Relaxed structures: Fd-3m Co3O4(111) on R-3m Al4C3(0001)

2 cells of Co3O4(111) on 6 of Al4C3(0001), with [1-10] along [10-10]; the film is strained by +1.7% and +1.7% in the plane and −1.8% along its normal. The learned potential PET-MAD placed the film on the substrate, for up to three pairs of terminations. DFT then relaxed up to 6 Å on each side of the interface, with the rest of the substrate held and the rest of the film rigid, and the same atoms of each slab alone.

The strained slab of Fd-3m Co3O4(111) alone (60 Co and 80 O atoms), relaxed in r2SCAN+rVV10:
140
Lattice="0 5.7685 0 -9.9913 0 0 0 0 35.84" pbc="T T F"
Co -1.684 4.871 6.621
Co -9.92 1.975 7.366
Co -5.074 4.833 7.522
O -0.871 0.411 7.704
O -0.9 3.521 7.702
O -3.244 4.821 7.706
O -5.884 0.599 7.815
O -8.217 1.956 7.848
O -5.886 3.301 7.817
O -3.324 1.95 7.851
O -8.326 4.837 7.868
Co -7.495 0.502 8.787
Co -2.513 0.54 8.801
Co -4.985 1.95 8.777
Co -7.495 3.403 8.79
Co -2.516 3.361 8.803
Co -9.959 4.841 8.804
O -1.675 4.836 9.746
O -6.646 1.951 9.769
O -9.06 0.34 9.895
O -4.063 0.67 9.883
O -1.846 1.949 9.88
O -4.066 3.227 9.886
O -9.063 3.565 9.893
O -6.838 4.838 9.901
Co -9.967 1.952 10.484
Co -4.995 4.834 10.495
Co -3.327 1.95 11.096
Co -8.316 4.836 11.097
Co -6.656 1.952 11.677
Co -1.657 4.836 11.674
O -7.573 0.361 12.294
O -2.577 0.658 12.294
O -4.818 1.951 12.294
O -2.577 3.245 12.294
O -7.573 3.542 12.294
O -9.813 4.835 12.294
O -9.985 1.951 12.411
O -4.989 4.835 12.411
Co -9.152 0.509 13.373
Co -4.157 0.509 13.373
Co -1.659 1.951 13.373
Co -9.152 3.393 13.373
Co -4.157 3.393 13.373
Co -6.654 4.835 13.373
O -3.324 1.951 14.334
O -8.32 4.835 14.334
O -5.736 0.361 14.451
O -0.741 0.658 14.451
O -8.491 1.951 14.451
O -0.741 3.245 14.451
O -5.736 3.542 14.451
O -3.496 4.835 14.451
Co -6.654 1.951 15.078
Co -1.659 4.835 15.078
Co -9.985 1.951 15.646
Co -4.989 4.835 15.646
Co -3.324 1.951 16.215
Co -8.32 4.835 16.215
O -4.242 0.361 16.842
O -9.238 0.658 16.842
O -1.487 1.951 16.842
O -9.238 3.245 16.842
O -4.242 3.542 16.842
O -6.483 4.835 16.842
O -6.654 1.951 16.959
O -1.659 4.835 16.959
Co -5.822 0.509 17.92
Co -0.826 0.509 17.92
Co -8.32 1.951 17.92
Co -5.822 3.393 17.92
Co -0.826 3.393 17.92
Co -3.324 4.835 17.92
O -9.985 1.951 18.881
O -4.989 4.835 18.881
O -2.406 0.361 18.998
O -7.401 0.658 18.998
O -5.161 1.951 18.998
O -7.401 3.245 18.998
O -2.406 3.542 18.998
O -0.165 4.835 18.998
Co -3.324 1.951 19.625
Co -8.32 4.835 19.625
Co -6.654 1.951 20.194
Co -1.659 4.835 20.194
Co -9.985 1.951 20.762
Co -4.989 4.835 20.762
O -0.912 0.361 21.389
O -5.908 0.658 21.389
O -8.148 1.951 21.389
O -5.908 3.245 21.389
O -0.912 3.542 21.389
O -3.153 4.835 21.389
O -3.324 1.951 21.506
O -8.32 4.835 21.506
Co -7.487 0.509 22.467
Co -2.491 0.509 22.467
Co -4.989 1.951 22.467
Co -7.487 3.393 22.467
Co -2.491 3.393 22.467
Co -9.985 4.835 22.467
O -6.654 1.951 23.429
O -1.659 4.835 23.429
O -9.067 0.361 23.546
O -4.071 0.658 23.546
O -1.83 1.951 23.546
O -4.071 3.245 23.546
O -9.067 3.542 23.546
O -6.826 4.835 23.546
Co -9.985 1.951 24.173
Co -4.989 4.835 24.173
Co -3.324 1.951 24.741
Co -8.32 4.835 24.741
Co -6.654 1.951 25.31
Co -1.659 4.835 25.31
O -7.573 0.361 25.937
O -2.577 0.658 25.937
O -4.818 1.951 25.937
O -2.577 3.245 25.937
O -7.573 3.542 25.937
O -9.813 4.835 25.937
O -9.985 1.951 26.054
O -4.989 4.835 26.054
Co -9.152 0.509 27.015
Co -4.157 0.509 27.015
Co -1.659 1.951 27.015
Co -9.152 3.393 27.015
Co -4.157 3.393 27.015
Co -6.654 4.835 27.015
O -3.324 1.951 27.976
O -8.32 4.835 27.976
O -5.736 0.361 28.093
O -0.741 0.658 28.093
O -8.491 1.951 28.093
O -0.741 3.245 28.093
O -5.736 3.542 28.093
O -3.496 4.835 28.093
Co -6.654 1.951 28.72
Co -1.659 4.835 28.72
Co -9.985 1.951 29.289
